Relaxed crystal structures

CaC2 (C2/c), relaxed in r2SCAN:
{"group": "C2/c", "cell": {"a": 6.595, "b": 4.165, "c": 7.332, "beta": 106.7}, "sites": [["Ca", "4e", 0, 0.1771, 0.25], ["C", "8f", 0.2827, 0.1403, 0.0593]]}

Ca2C3 (Pnnm), relaxed in r2SCAN:
{"group": "Pnnm", "cell": {"a": 6.937, "b": 5.579, "c": 4.401}, "sites": [["Ca", "4g", 0.2279, 0.6161, 0], ["C", "2a", 0, 0, 0], ["C", "4g", 0.1078, 0.1972, 0]]}

Ca2C3 (I4/mmm), relaxed in r2SCAN:
{"group": "I4/mmm", "cell": {"a": 3.685, "c": 10.96}, "sites": [["Ca", "4e", 0, 0, 0.3496], ["C", "2a", 0, 0, 0], ["C", "4e", 0, 0, 0.1221]]}

Ca2C3 (Cmce), relaxed in r2SCAN:
{"group": "Cmce", "cell": {"a": 5.28, "b": 5.368, "c": 10.286}, "sites": [["Ca", "8f", 0, 0.3822, 0.1414], ["C", "4a", 0, 0, 0], ["C", "8f", 0, 0.8727, 0.111]]}

Ca2C3 (C2/m), relaxed in r2SCAN:
{"group": "C2/m", "cell": {"a": 10.372, "b": 3.683, "c": 3.83, "beta": 96.72}, "sites": [["Ca", "4i", 0.3594, 0, 0.2846], ["C", "2a", 0, 0, 0], ["C", "4i", 0.1149, 0, 0.1953]]}

Ca2C3 (P21/c), relaxed in r2SCAN:
{"group": "P2_1/c", "cell": {"a": 3.771, "b": 3.763, "c": 10.451, "beta": 100.02}, "sites": [["Ca", "4e", 0.6902, 0.3857, 0.1417], ["C", "2a", 0, 0, 0], ["C", "4e", 0.1845, 0.8753, 0.111]]}

Ca2C3 (Fdd2), relaxed in r2SCAN:
{"group": "Fdd2", "cell": {"a": 13.324, "b": 12.356, "c": 3.667}, "sites": [["Ca", "16b", 0.1168, 0.2589, 0.75], ["C", "8a", 0, 0, -0.0037], ["C", "16b", 0.0102, 0.1068, -0.0078]]}
